Relaxed surfaces of Mn3Al5 (I4/mmm)

Miller indices refer to the conventional cell with roughly a = 3.8 Å, c = 15.1 Å. A slab's termination, or an adsorbate's site, needn't be the most stable one. Unless it was free, the lattice is the bulk crystal's, which may come from another functional.

A (114) slab with Al14Mn2 beyond the crystal's formula (Al29Mn11, net moment 2.1 μB), relaxed in r2SCAN:
40
Lattice="5.4863 0 0 2.7431 9.2839 0 0 0 23.2406" pbc="T T F"
Al 5.486 8.971 6.934
Al 2.743 4.332 7.046
Al 2.743 8.922 7.014
Al 1.365 2.068 7.107
Al 4.121 2.068 7.107
Al 4.138 6.624 7.128
Al 6.835 6.624 7.128
Mn 5.486 4.326 7.289
Al 1.385 0.417 9.346
Al 4.102 0.417 9.346
Mn 5.486 7.448 9.33
Mn 2.743 7.451 9.343
Al 5.486 2.766 9.442
Mn 2.743 2.776 9.465
Al 4.106 5.183 9.456
Al 6.866 5.183 9.456
Al 4.108 8.064 11.52
Al 6.864 8.064 11.52
Al 2.743 1.179 11.62
Mn 5.486 1.179 11.62
Mn 2.743 5.808 11.603
Mn 5.486 5.833 11.638
Al 1.365 3.577 11.721
Al 4.121 3.577 11.721
Al 4.123 6.458 13.785
Al 6.85 6.458 13.785
Al 2.743 8.875 13.799
Mn 5.486 8.866 13.776
Al 1.385 1.941 13.895
Al 4.102 1.941 13.895
Mn 2.743 4.193 13.911
Mn 5.486 4.19 13.898
Mn 2.743 7.315 15.951
Al 1.365 0.289 16.134
Al 4.121 0.289 16.134
Al 4.092 5.017 16.113
Al 6.881 5.017 16.113
Al 5.486 2.719 16.227
Al 5.486 7.309 16.195
Al 2.743 2.67 16.306

A (114) slab with Al7Mn beyond the crystal's formula (Al27Mn13, net moment 9.7 μB), relaxed in r2SCAN:
40
Lattice="5.4863 0 0 2.7431 9.2839 0 0 0 23.2406" pbc="T T F"
Al 2.743 8.975 6.941
Al 2.743 4.417 7.037
Al 1.378 2.089 7.055
Al 4.109 2.089 7.055
Al 4.162 6.723 7.122
Al 6.811 6.723 7.122
Mn 5.486 9.058 7.162
Mn 5.486 4.347 7.289
Al 1.378 0.417 9.344
Al 4.109 0.417 9.344
Mn 2.743 2.786 9.445
Al 5.486 2.764 9.411
Al 4.108 5.181 9.436
Al 6.864 5.181 9.436
Mn 2.743 7.449 9.37
Mn 5.486 7.43 9.392
Al 2.743 1.179 11.62
Mn 5.486 1.179 11.62
Mn 2.743 5.81 11.59
Al 4.109 8.078 11.553
Al 6.863 8.078 11.553
Al 1.366 3.564 11.688
Al 4.12 3.564 11.688
Mn 5.486 5.831 11.65
Mn 2.743 4.211 13.849
Al 4.121 6.46 13.804
Al 6.851 6.46 13.804
Al 2.743 8.877 13.829
Mn 5.486 8.856 13.796
Al 1.378 1.94 13.897
Al 4.109 1.94 13.897
Mn 5.486 4.192 13.871
Mn 2.743 7.294 15.951
Mn 2.743 2.584 16.078
Al 4.068 4.918 16.119
Al 6.905 4.918 16.119
Al 1.378 0.269 16.185
Al 4.109 0.269 16.185
Al 5.486 7.224 16.204
Al 5.486 2.667 16.299

A (114) slab with Al16 beyond the crystal's formula (Al31Mn9, net moment 9.3 μB), relaxed in r2SCAN:
40
Lattice="5.4863 0 0 2.7431 9.2839 0 0 0 23.2406" pbc="T T F"
Al 5.486 8.931 6.925
Al 5.486 4.324 7.027
Al 2.743 8.947 6.973
Al 1.387 2.007 7.1
Al 4.099 2.007 7.1
Al 2.743 4.318 7.122
Al 4.114 6.655 7.128
Al 6.858 6.655 7.128
Mn 2.743 7.44 9.345
Mn 5.486 7.435 9.336
Al 1.384 0.411 9.353
Al 4.102 0.411 9.353
Al 5.486 2.771 9.433
Mn 2.743 2.782 9.464
Al 4.108 5.179 9.469
Al 6.864 5.179 9.469
Al 4.11 8.065 11.527
Al 6.863 8.065 11.527
Al 2.743 1.179 11.62
Mn 5.486 1.179 11.62
Mn 2.743 5.815 11.609
Mn 5.486 5.826 11.632
Al 1.367 3.576 11.714
Al 4.119 3.576 11.714
Al 4.121 6.463 13.771
Al 6.851 6.463 13.771
Al 2.743 8.871 13.807
Mn 5.486 8.86 13.777
Al 1.384 1.947 13.887
Al 4.102 1.947 13.887
Mn 2.743 4.206 13.905
Mn 5.486 4.202 13.895
Al 1.387 0.351 16.141
Al 4.099 0.351 16.141
Al 4.115 4.986 16.112
Al 6.857 4.986 16.112
Al 5.486 7.324 16.118
Al 2.743 7.318 16.214
Al 2.743 2.71 16.316
Al 5.486 2.695 16.268
